Relaxed structures from a DFT study of interstitial F at the asymmetric 52.2° grain boundary (3 -4 0)/(2 -11 10) (Σ75) in bcc Mo

They can include metastable forms and reference structures, such as a clean host or a free molecule. Learned potentials proposed many of the starting structures, and made any amorphous part.

The boundary with its guests taken out again (Mo294), relaxed in r2SCAN:
294
Lattice="9.4523 0 0.0009 -3.1508 15.7539 0.0021 2.7954 -1.0709 31.3418" pbc="T T T"
Mo -1.575 7.877 0
Mo 1.575 7.876 0.005
Mo 0.03 5.672 0.308
Mo 3.179 5.676 0.3
Mo 6.327 5.672 0.3
Mo 1.614 3.466 0.607
Mo 4.763 3.466 0.61
Mo 7.914 3.464 0.616
Mo 0.013 1.252 0.932
Mo 3.171 1.252 0.928
Mo 6.312 1.252 0.932
Mo -1.594 14.808 1.268
Mo 1.553 14.809 1.284
Mo 4.701 14.809 1.274
Mo -0.043 12.622 1.591
Mo 3.102 12.613 1.603
Mo 6.255 12.619 1.588
Mo -1.621 10.402 1.889
Mo 1.537 10.403 1.91
Mo 4.683 10.406 1.904
Mo 0.004 8.179 2.204
Mo 3.152 8.18 2.218
Mo 6.288 8.177 2.206
Mo 1.618 5.975 2.532
Mo 4.764 5.991 2.527
Mo 7.919 5.981 2.524
Mo 0.06 3.797 2.805
Mo 3.213 3.804 2.795
Mo 6.363 3.804 2.801
Mo 1.621 1.565 3.086
Mo 4.77 1.564 3.111
Mo 7.906 1.554 3.114
Mo -0.042 15.106 3.521
Mo 3.093 15.11 3.53
Mo 6.252 15.108 3.494
Mo -1.658 12.945 3.795
Mo 1.489 12.973 3.837
Mo 4.639 12.962 3.812
Mo 3.066 10.718 4.094
Mo 6.21 10.746 4.068
Mo -0.084 10.753 4.056
Mo 7.844 8.472 4.341
Mo 1.61 8.452 4.404
Mo 4.703 8.487 4.426
Mo 0.087 6.243 4.807
Mo 3.238 6.274 4.783
Mo 6.393 6.255 4.779
Mo 1.717 4.095 5.023
Mo 4.864 4.124 5.004
Mo 8.017 4.108 5.025
Mo 0.135 1.881 5.162
Mo 3.281 1.892 5.174
Mo 6.41 1.898 5.201
Mo -1.738 15.41 5.727
Mo 4.505 15.37 5.857
Mo 1.375 15.39 6.04
Mo 2.902 13.233 6.111
Mo -0.238 13.256 6.135
Mo 6.102 13.319 6.101
Mo 1.394 11.014 6.201
Mo 4.554 11.103 6.212
Mo 7.669 11.068 6.208
Mo -0.096 8.786 6.318
Mo 6.264 8.747 6.456
Mo 3.185 8.736 6.647
Mo 4.956 6.557 7.122
Mo 8.217 1.898 7.213
Mo 3.469 4.298 7.216
Mo 1.809 6.387 7.228
Mo 8.129 6.584 7.201
Mo 1.985 1.899 7.263
Mo 5.122 2.179 7.328
Mo 0.292 4.174 7.25
Mo 6.651 4.408 7.286
Mo 1.091 8.804 8.389
Mo 7.851 9.462 8.426
Mo 5.222 10.162 8.452
Mo 2.647 11.049 8.45
Mo -0.041 11.684 8.495
Mo 6.785 12.391 8.501
Mo 4.201 13.221 8.491
Mo 1.49 13.91 8.582
Mo -1.152 14.682 8.585
Mo 5.682 15.403 8.721
Mo 6.171 0.31 8.93
Mo 3.478 1.018 9.202
Mo 0.714 1.915 9.391
Mo 7.558 2.716 9.444
Mo 2.289 4.106 9.533
Mo 4.939 3.389 9.559
Mo 9.128 4.917 9.649
Mo 6.505 5.617 9.7
Mo 3.929 6.295 9.695
Mo 1.378 6.96 10.095
Mo 8.244 7.722 10.19
Mo 5.621 8.418 10.225
Mo 3.064 9.211 10.398
Mo 0.434 10.011 10.58
Mo 7.259 10.717 10.632
Mo 4.64 11.454 10.672
Mo 2.012 12.215 10.747
Mo -0.643 12.938 10.797
Mo 6.19 13.671 10.858
Mo 3.556 14.396 10.958
Mo 0.899 15.09 11.089
Mo 1.393 0.074 11.225
Mo 8.191 0.808 11.334
Mo 5.564 1.538 11.452
Mo 2.919 2.276 11.584
Mo 9.736 3.039 11.7
Mo 7.107 3.772 11.788
Mo 4.476 4.512 11.858
Mo 1.877 5.225 11.983
Mo 8.694 5.96 12.116
Mo 6.086 6.69 12.188
Mo 3.495 7.436 12.313
Mo 0.881 8.176 12.467
Mo 7.709 8.916 12.562
Mo 5.115 9.65 12.658
Mo 2.516 10.401 12.765
Mo -0.123 11.154 12.87
Mo 6.696 11.891 12.949
Mo 4.077 12.616 13.034
Mo 1.438 13.345 13.132
Mo -1.203 14.081 13.229
Mo 5.611 14.804 13.329
Mo 6.122 -0.225 13.438
Mo 3.49 0.51 13.552
Mo 10.296 1.238 13.66
Mo 7.659 1.971 13.767
Mo 5.033 2.708 13.875
Mo 2.412 3.446 13.979
Mo 9.233 4.181 14.087
Mo 6.605 4.916 14.194
Mo 3.998 5.654 14.293
Mo 1.386 6.389 14.414
Mo 8.214 7.126 14.524
Mo 5.601 7.868 14.629
Mo 2.998 8.61 14.74
Mo 0.376 9.352 14.85
Mo 7.201 10.09 14.957
Mo 4.586 10.829 15.057
Mo 1.965 11.565 15.16
Mo -0.667 12.3 15.261
Mo 6.153 13.032 15.361
Mo 3.52 13.763 15.46
Mo 0.886 14.492 15.565
Mo 1.399 -0.533 15.671
Mo 8.214 0.196 15.777
Mo 5.579 0.925 15.881
Mo 2.946 1.656 15.98
Mo 9.767 2.388 16.081
Mo 7.135 3.123 16.182
Mo 4.514 3.859 16.285
Mo 1.899 4.598 16.385
Mo 8.724 5.336 16.491
Mo 6.102 6.078 16.602
Mo 3.499 6.82 16.713
Mo 0.886 7.562 16.818
Mo 7.714 8.298 16.928
Mo 5.101 9.034 17.049
Mo 2.495 9.772 17.148
Mo -0.134 10.506 17.255
Mo 6.688 11.242 17.362
Mo 4.066 11.979 17.467
Mo 1.441 12.717 17.574
Mo -1.196 13.45 17.682
Mo 5.61 14.178 17.79
Mo 2.978 14.913 17.903
Mo 3.489 -0.116 18.012
Mo 10.303 0.607 18.113
Mo 7.661 1.343 18.21
Mo 5.023 2.072 18.308
Mo 2.404 2.797 18.393
Mo 9.223 3.534 18.472
Mo 6.583 4.287 18.577
Mo 3.984 5.038 18.684
Mo 1.391 5.772 18.779
Mo 8.219 6.512 18.875
Mo 5.605 7.252 19.029
Mo 3.013 7.998 19.153
Mo 0.406 8.728 19.225
Mo 7.223 9.463 19.358
Mo 4.624 10.176 19.483
Mo 1.993 10.916 19.554
Mo -0.636 11.649 19.642
Mo 6.181 12.412 19.758
Mo 3.536 13.15 19.89
Mo 0.909 13.88 20.007
Mo 7.706 14.614 20.117
Mo 8.201 -0.402 20.253
Mo 5.544 0.292 20.384
Mo 2.91 1.016 20.484
Mo 9.742 1.75 20.545
Mo 7.088 2.472 20.595
Mo 4.46 3.234 20.669
Mo 1.841 3.971 20.709
Mo 8.666 4.677 20.761
Mo 6.036 5.477 20.944
Mo 3.479 6.27 21.117
Mo 0.856 6.966 21.152
Mo 7.722 7.728 21.247
Mo 5.171 8.392 21.646
Mo 2.595 9.071 21.642
Mo -0.028 9.77 21.692
Mo 6.811 10.582 21.808
Mo 4.161 11.298 21.783
Mo 1.542 11.972 21.898
Mo 8.386 12.773 21.95
Mo 5.622 13.67 22.14
Mo 2.928 14.378 22.412
Mo 3.418 -0.715 22.62
Mo 10.251 0.006 22.756
Mo 7.609 0.778 22.759
Mo 2.315 2.297 22.84
Mo 9.141 3.004 22.846
Mo 4.899 1.467 22.851
Mo 6.453 3.639 22.891
Mo 3.877 4.525 22.89
Mo 1.249 5.226 22.916
Mo 8.009 5.884 22.953
Mo 3.977 12.508 24.014
Mo 0.97 8.104 24.141
Mo 7.291 8.301 24.114
Mo 2.448 10.279 24.056
Mo 5.631 10.39 24.125
Mo 8.808 10.514 24.091
Mo 0.883 12.79 24.129
Mo 7.115 12.788 24.079
Mo 4.144 8.131 24.22
Mo 5.915 5.952 24.694
Mo 2.836 5.941 24.886
Mo 9.196 5.902 25.024
Mo 1.431 3.62 25.134
Mo 4.546 3.585 25.13
Mo 7.706 3.674 25.141
Mo 2.998 1.369 25.241
Mo 9.338 1.432 25.206
Mo 6.198 1.455 25.23
Mo 7.725 -0.702 25.301
Mo 4.595 -0.682 25.485
Mo 10.838 -0.723 25.615
Mo 2.69 12.79 26.141
Mo 5.819 12.796 26.168
Mo 8.964 12.807 26.18
Mo 1.083 10.579 26.317
Mo 4.235 10.564 26.338
Mo 7.383 10.593 26.319
Mo 9.012 8.445 26.535
Mo 2.707 8.433 26.563
Mo 5.862 8.413 26.559
Mo 4.397 6.201 26.916
Mo 7.49 6.236 26.937
Mo 1.255 6.215 27.001
Mo 6.033 3.97 27.248
Mo 2.889 3.942 27.274
Mo 9.184 3.935 27.286
Mo 4.46 1.726 27.53
Mo 7.611 1.714 27.505
Mo 10.758 1.743 27.547
Mo 2.847 -0.421 27.847
Mo 6.007 -0.422 27.812
Mo 9.142 -0.418 27.82
Mo 1.194 13.134 28.228
Mo 4.33 13.124 28.231
Mo 7.479 13.123 28.256
Mo 2.736 10.883 28.54
Mo 5.887 10.884 28.547
Mo 9.04 10.891 28.537
Mo 1.181 8.706 28.818
Mo 4.336 8.697 28.815
Mo 7.482 8.713 28.809
Mo 2.812 6.51 29.136
Mo 5.948 6.508 29.123
Mo 9.095 6.509 29.138
Mo 4.417 4.281 29.438
Mo 7.563 4.285 29.431
Mo 10.721 4.285 29.453
Mo 5.997 2.075 29.739
Mo 2.845 2.069 29.754
Mo 9.143 2.066 29.751
Mo 4.399 -0.121 30.067
Mo 7.546 -0.121 30.057
Mo 10.693 -0.12 30.074
Mo 2.788 13.436 30.409
Mo 5.929 13.436 30.413
Mo 9.087 13.436 30.41
Mo 1.186 11.224 30.725
Mo 4.337 11.222 30.732
Mo 7.486 11.222 30.735
Mo 2.772 9.016 31.041
Mo 5.921 9.011 31.041
Mo 9.07 9.016 31.034
Mo 7.525 6.812 31.337
